Relaxed structures: Fm-3m BaSe(100) on R-3 Y6WO12(11-20)

5 cells of BaSe(100) on 2 of Y6WO12(11-20), with [001] along [1-10-1]; the film is strained by −0.1% and −4.3% in the plane and +0.9% along its normal. The learned potential PET-MAD placed the film on the substrate, for up to three pairs of terminations. DFT then relaxed up to 6 Å on each side of the interface, with the rest of the substrate held and the rest of the film rigid, and the same atoms of each slab alone.

The interface (30 Ba, 96 O, 30 Se, 8 W and 48 Y atoms), relaxed in r2SCAN+rVV10:
212
Lattice="6.4185 0 0 2.5511 16.278 0 0 0 51.2" pbc="T T F"
Y 4.058 0.94 6.77
O 1.242 7.071 6.764
Y 2.125 9.079 6.77
O 5.726 15.21 6.764
O 2.212 1.474 7.511
O 5.062 2.821 7.488
O 6.696 9.613 7.511
O 3.128 10.96 7.488
Y 5.689 7.634 7.653
Y 3.756 15.773 7.653
O 4.864 5.542 7.78
O 2.93 13.681 7.78
O 3.515 8.029 7.947
O 8 16.168 7.947
Y 2.58 5.819 8.054
Y 7.065 13.958 8.054
O 0.835 4.333 8.415
O 5.32 12.472 8.415
W 5.476 4.03 8.793
W 3.542 12.169 8.793
O 3.512 3.974 9.367
O 7.997 12.113 9.367
Y 1.96 2.304 9.594
Y 6.445 10.443 9.594
O 1.134 0.105 9.677
O 5.619 8.244 9.677
O 6.051 2.58 9.995
O 2.262 6.584 10
O 4.117 10.719 9.995
O 6.747 14.723 10
Y 5.442 0.359 10.315
Y 3.508 8.498 10.315
O 5.586 5.128 10.493
O 3.653 13.267 10.493
O 3.431 0.95 10.827
O 1.497 9.089 10.827
Y 6.74 7.112 11.146
Y 4.806 15.251 11.146
Y 3.251 5.057 11.392
Y 7.736 13.196 11.392
O 2.039 3.118 11.667
O 6.524 11.257 11.667
O 4.267 7.066 12.098
O 8.752 15.205 12.098
Y 6.444 3.763 12.247
Y 4.51 11.902 12.247
O 1.277 5.663 12.451
O 5.762 13.802 12.451
O 5.856 1.503 12.612
O 3.923 9.642 12.612
Y 3.479 1.859 12.864
O 4.34 3.975 12.916
Y 7.964 9.998 12.864
O 2.406 12.114 12.916
O 1.858 0.17 13.18
O 6.343 8.309 13.18
W 0 0 13.694
W 4.485 8.139 13.694
O 2.627 7.97 14.207
O 7.112 16.108 14.207
O 6.563 4.164 14.471
Y 1.006 6.28 14.524
O 4.63 12.303 14.471
Y 5.49 14.419 14.524
O 5.047 6.636 14.775
O 3.113 14.775 14.775
O 3.208 2.477 14.936
O 7.693 10.616 14.936
Y 4.46 4.377 15.14
Y 2.526 12.515 15.14
O 0.217 1.073 15.289
O 4.702 9.213 15.289
O 2.456 5.013 15.713
O 6.941 13.152 15.713
Y 1.284 3.069 15.97
Y 5.769 11.208 15.97
Y 4.167 1.001 16.285
Y 2.234 9.14 16.285
O 7.481 7.196 16.543
O 5.547 15.335 16.543
O 5.234 2.996 16.967
O 3.3 11.135 16.967
Y 5.477 7.832 17.115
Y 3.543 15.971 17.115
O 2.244 1.593 17.32
O 6.728 9.732 17.32
O 4.889 5.573 17.481
O 2.956 13.712 17.481
Y 2.512 5.929 17.732
Y 6.997 14.068 17.732
O 3.373 8.044 17.785
O 7.858 16.183 17.785
O 0.891 4.239 18.048
O 5.376 12.378 18.048
W 5.452 4.069 18.562
W 3.518 12.209 18.562
O 3.594 3.9 19.076
O 8.079 12.039 19.076
O 1.112 0.095 19.339
O 5.596 8.234 19.339
Y 1.972 2.21 19.392
Y 6.457 10.349 19.392
O 6.014 2.566 19.643
O 4.08 10.705 19.643
O 2.241 6.546 19.804
O 6.726 14.685 19.804
Y 5.426 0.307 20.009
Y 3.493 8.446 20.009
O 5.669 5.143 20.157
O 3.735 13.282 20.157
O 3.411 0.942 20.552
O 1.507 9.12 20.659
Y 4.785 15.284 20.801
Y 6.725 7.165 20.891
Y 3.23 5.092 21.144
Y 7.621 13.181 21.12
O 2.056 3.124 21.427
O 6.438 11.224 21.476
O 8.781 15.175 21.732
O 4.398 7.081 21.784
Y 6.464 3.753 21.922
Y 4.415 11.874 21.961
O 5.791 1.471 22.156
O 1.313 5.668 22.24
O 5.701 13.763 22.217
O 3.898 9.629 22.417
Y 3.51 1.807 22.602
O 4.364 3.95 22.614
O 2.283 12.115 22.648
O 1.875 0.13 22.823
Y 7.972 9.942 22.755
O 6.45 8.245 22.953
W 6.343 0.026 23.318
W 4.524 8.107 23.476
O 7.128 16.002 23.832
O 2.784 7.717 23.911
O 6.658 4.093 24.144
Y 5.284 14.57 24.122
O 4.34 12.389 24.234
Y 1.104 6.221 24.303
O 3.064 14.877 24.461
O 5.193 6.58 24.574
O 0.239 1.269 24.673
O 3.463 2.381 24.745
Y 2.188 12.843 24.749
Y 4.51 4.354 24.755
O 4.874 9.229 24.933
O 7.737 10.802 24.937
Y 1.52 2.889 25.42
Y 5.7 11.252 25.383
O 2.495 4.923 25.527
O 6.52 13.406 25.483
Ba 5.265 0.702 26.759
Ba 5.067 7.603 27.139
Se 5.682 4.062 27.475
Se 2.15 1.089 27.726
Se 1.831 7.538 27.759
Se 2.262 13.82 27.824
Ba 2.061 10.631 27.917
Ba 5.386 14.089 27.988
Se 5.253 10.812 28.072
Ba 2.467 4.521 28.167
Se 5.227 7.396 31.024
Ba 2.338 0.953 31.09
Ba 5.486 4.149 31.141
Ba 2.028 7.495 31.14
Ba 8.372 14.009 31.142
Se 5.536 0.939 31.152
Se 1.997 10.725 31.181
Se 5.165 13.954 31.196
Se 2.261 4.22 31.286
Ba 5.209 10.662 31.262
Se 2.378 0.938 34.487
Ba 5.588 0.938 34.487
Ba 2.247 4.193 34.487
Se 5.456 4.193 34.487
Se 2.115 7.449 34.487
Ba 5.324 7.449 34.487
Ba 1.983 10.705 34.487
Se 5.193 10.705 34.487
Ba 5.061 13.96 34.487
Se 8.27 13.96 34.487
Ba 2.378 0.938 37.822
Se 5.588 0.938 37.822
Se 2.247 4.193 37.822
Ba 5.456 4.193 37.822
Ba 2.115 7.449 37.822
Se 5.324 7.449 37.822
Se 1.983 10.705 37.822
Ba 5.193 10.705 37.822
Se 5.061 13.96 37.822
Ba 8.27 13.96 37.822
Se 2.382 0.942 41.158
Ba 5.59 0.942 41.161
Ba 2.249 4.197 41.161
Se 5.46 4.197 41.158
Se 2.119 7.453 41.158
Ba 5.327 7.453 41.161
Ba 1.986 10.709 41.161
Se 5.197 10.708 41.158
Ba 5.064 13.964 41.161
Se 8.274 13.964 41.158
Ba 2.383 0.942 44.421
Se 5.594 0.943 44.44
Se 2.253 4.198 44.44
Ba 5.46 4.198 44.421
Ba 2.12 7.453 44.421
Se 5.33 7.454 44.44
Se 1.99 10.71 44.44
Ba 5.197 10.709 44.421
Se 5.067 13.965 44.44
Ba 8.275 13.964 44.421

The strained slab of Fm-3m BaSe(100) alone (30 Ba and 30 Se atoms), relaxed in r2SCAN+rVV10:
60
Lattice="6.4185 0 0 2.5511 16.278 0 0 0 30.24" pbc="T T F"
Se 2.39 0.946 6.834
Se 5.467 4.202 6.836
Se 2.127 7.457 6.832
Se 5.204 10.714 6.837
Se 8.283 13.968 6.834
Ba 5.599 0.945 6.852
Ba 2.258 4.201 6.852
Ba 5.334 7.458 6.854
Ba 1.995 10.713 6.854
Ba 5.07 13.968 6.856
Ba 2.385 0.945 10.113
Se 5.595 0.943 10.117
Se 2.254 4.201 10.118
Ba 5.463 4.197 10.113
Ba 2.122 7.451 10.111
Se 5.332 7.454 10.118
Se 1.991 10.711 10.12
Ba 5.2 10.71 10.117
Se 5.068 13.966 10.12
Ba 8.275 13.966 10.115
Se 2.385 0.942 13.455
Ba 5.594 0.942 13.455
Ba 2.253 4.197 13.455
Se 5.462 4.197 13.455
Se 2.121 7.453 13.455
Ba 5.331 7.453 13.455
Ba 1.99 10.709 13.455
Se 5.199 10.709 13.455
Ba 5.067 13.964 13.455
Se 8.277 13.964 13.455
Ba 2.385 0.942 16.79
Se 5.594 0.942 16.79
Se 2.253 4.197 16.79
Ba 5.462 4.197 16.79
Ba 2.121 7.453 16.79
Se 5.331 7.453 16.79
Se 1.99 10.709 16.79
Ba 5.199 10.709 16.79
Se 5.067 13.964 16.79
Ba 8.277 13.964 16.79
Se 2.389 0.945 20.126
Ba 5.596 0.946 20.129
Ba 2.256 4.201 20.129
Se 5.466 4.201 20.126
Se 2.126 7.457 20.126
Ba 5.333 7.457 20.129
Ba 1.992 10.712 20.129
Se 5.203 10.712 20.126
Ba 5.07 13.968 20.129
Se 8.281 13.968 20.126
Ba 2.389 0.946 23.389
Se 5.6 0.947 23.408
Se 2.259 4.202 23.408
Ba 5.467 4.202 23.389
Ba 2.126 7.457 23.389
Se 5.337 7.458 23.408
Se 1.996 10.713 23.408
Ba 5.204 10.713 23.389
Se 5.073 13.969 23.408
Ba 8.281 13.968 23.389
